Relaxed crystal structures

CsTa8Si2Te8 (P422), relaxed in r2SCAN+rVV10:
{"group": "P422", "cell": {"a": 10.372, "c": 4.819}, "sites": [["Cs", "1c", 0.5, 0.5, 0], ["Si", "1a", 0, 0, 0], ["Si", "1b", 0, 0, 0.5], ["Ta", "8p", 0.0836, 0.2026, 0.2499], ["Te", "8p", 0.3523, 0.147, 0.2509]]}

CsTa16Si4Te16 (P422), relaxed in r2SCAN+rVV10:
{"group": "P422", "cell": {"a": 14.755, "c": 4.809}, "sites": [["Cs", "1a", 0, 0, 0], ["Si", "2e", 0.5, 0, 0], ["Si", "2f", 0.5, 0, 0.5], ["Ta", "8p", 0.0591, 0.3573, 0.2499], ["Ta", "8p", 0.1426, 0.4405, 0.7501], ["Te", "8p", 0.1025, 0.2514, 0.7492], ["Te", "8p", 0.2473, 0.3979, 0.25]]}

Ta4SiTe4 (P4/m), relaxed in r2SCAN+rVV10:
{"group": "P4/m", "cell": {"a": 10.52, "c": 4.793}, "sites": [["Si", "2g", 0, 0, 0.25], ["Ta", "4j", 0.0981, 0.1939, 0], ["Ta", "4k", 0.2068, 0.0672, 0.5], ["Te", "4j", 0.3571, 0.1176, 0], ["Te", "4k", 0.1703, 0.3359, 0.5]]}

CsAlTa8SiTe8 (P4), relaxed in r2SCAN+rVV10:
{"group": "P4", "cell": {"a": 10.328, "c": 4.821}, "sites": [["Cs", "1b", 0.5, 0.5, -0.003], ["Al", "1a", 0, 0, 0.2505], ["Si", "1a", 0, 0, 0.7505], ["Ta", "4d", 0.1046, 0.1975, 0.9988], ["Ta", "4d", 0.2149, 0.0646, 0.5013], ["Te", "4d", 0.3654, 0.1145, 0.0012], ["Te", "4d", 0.1821, 0.34, 0.4988]]}

CsTa8Si2Te8 (P4/m), relaxed in r2SCAN+rVV10:
{"group": "P4/m", "cell": {"a": 10.323, "c": 4.812}, "sites": [["Cs", "1a", 0, 0, 0], ["Ta", "4j", 0.3053, 0.3977, 0], ["Ta", "4k", 0.2889, 0.5644, 0.5], ["Si", "2h", 0.5, 0.5, 0.2501], ["Te", "4j", 0.1354, 0.6153, 0], ["Te", "4k", 0.1604, 0.3185, 0.5]]}

CsTa24Si6Te24 (P4/m), relaxed in r2SCAN+rVV10:
{"group": "P4/m", "cell": {"a": 10.457, "c": 14.392}, "sites": [["Cs", "1c", 0.5, 0.5, 0], ["Si", "2g", 0, 0, 0.0835], ["Si", "2g", 0, 0, 0.2503], ["Si", "2g", 0, 0, 0.4168], ["Ta", "4j", 0.0987, 0.1948, 0], ["Ta", "8l", 0.2082, 0.0672, 0.1668], ["Ta", "8l", 0.0989, 0.1948, 0.3335], ["Ta", "4k", 0.2082, 0.0674, 0.5], ["Te", "4j", 0.3595, 0.1183, 0], ["Te", "8l", 0.1725, 0.3378, 0.1665], ["Te", "8l", 0.3589, 0.1178, 0.3331], ["Te", "4k", 0.1719, 0.3373, 0.5]]}

CsNb16Si4Te16 (P4/m), relaxed in r2SCAN+rVV10:
{"group": "P4/m", "cell": {"a": 14.671, "c": 4.847}, "sites": [["Cs", "1a", 0, 0, 0], ["Nb", "4j", 0.0477, 0.3505, 0], ["Nb", "4j", 0.1495, 0.548, 0], ["Nb", "4k", 0.0724, 0.6397, 0.5], ["Nb", "4k", 0.1395, 0.4267, 0.5], ["Si", "4i", 0, 0.5, 0.2501], ["Te", "4j", 0.1227, 0.7397, 0], ["Te", "4j", 0.239, 0.3778, 0], ["Te", "4k", 0.0812, 0.241, 0.5], ["Te", "4k", 0.2564, 0.581, 0.5]]}

RbTa16Si4Te16 (P4/m), relaxed in r2SCAN+rVV10:
{"group": "P4/m", "cell": {"a": 14.691, "c": 4.805}, "sites": [["Rb", "1a", 0, 0, 0], ["Ta", "4j", 0.0471, 0.3524, 0], ["Ta", "4j", 0.1475, 0.5475, 0], ["Ta", "4k", 0.0713, 0.6379, 0.5], ["Ta", "4k", 0.1377, 0.4279, 0.5], ["Si", "4i", 0, 0.5, 0.25], ["Te", "4j", 0.1225, 0.74, 0], ["Te", "4j", 0.239, 0.3778, 0], ["Te", "4k", 0.0813, 0.2412, 0.5], ["Te", "4k", 0.2563, 0.5813, 0.5]]}

CsZr18Si18Te18 (I4/mmm), relaxed in r2SCAN+rVV10:
{"group": "I4/mmm", "cell": {"a": 11.021, "c": 24.871}, "sites": [["Cs", "2a", 0, 0, 0], ["Zr", "4e", 0, 0, 0.166], ["Zr", "16n", 0, 0.3341, 0.1646], ["Zr", "16m", 0.3338, 0.3338, 0.1643], ["Si", "4d", 0, 0.5, 0.25], ["Si", "16n", 0, 0.1669, 0.2503], ["Si", "16k", 0.1667, 0.6667, 0.25], ["Te", "16m", 0.1671, 0.1671, 0.1094], ["Te", "16n", 0, 0.3333, 0.3918], ["Te", "4e", 0, 0, 0.3919]]}

CsNb16Si4Te16 (I4/m), relaxed in r2SCAN+rVV10:
{"group": "I4/m", "cell": {"a": 14.704, "c": 9.689}, "sites": [["Cs", "2a", 0, 0, 0], ["Nb", "8h", 0.0482, 0.351, 0], ["Nb", "8h", 0.1491, 0.5483, 0], ["Nb", "16i", 0.0721, 0.6396, 0.2504], ["Si", "8g", 0, 0.5, 0.125], ["Te", "8h", 0.1218, 0.7396, 0], ["Te", "8h", 0.2391, 0.3787, 0], ["Te", "16i", 0.0821, 0.2434, 0.2499]]}

CsNb16Si4Te16 (C2/m), relaxed in r2SCAN+rVV10:
{"group": "C2/m", "cell": {"a": 40.792, "b": 4.848, "c": 10.422, "beta": 105.13}, "sites": [["Cs", "2a", 0, 0, 0], ["Si", "8j", 0.131, 0.25, 0.6161], ["Nb", "4i", 0.1495, 0.5, 0.8457], ["Nb", "4i", 0.1121, 0.5, 0.3873], ["Nb", "4i", 0.1862, 0.5, 0.6016], ["Nb", "4i", 0.0752, 0.5, 0.6289], ["Nb", "4i", 0.1832, 0, 0.7675], ["Nb", "4i", 0.0785, 0, 0.4645], ["Nb", "4i", 0.1569, 0, 0.4438], ["Nb", "4i", 0.1052, 0, 0.7878], ["Te", "4i", 0.1634, 0, 0.0082], ["Te", "4i", 0.0986, 0, 0.2235], ["Te", "4i", 0.2258, 0, 0.5924], ["Te", "4i", 0.0364, 0, 0.6427], ["Te", "4i", 0.2205, 0.5, 0.8749], ["Te", "4i", 0.0404, 0.5, 0.3529], ["Te", "4i", 0.1753, 0.5, 0.3212], ["Te", "4i", 0.0855, 0.5, 0.9101]]}
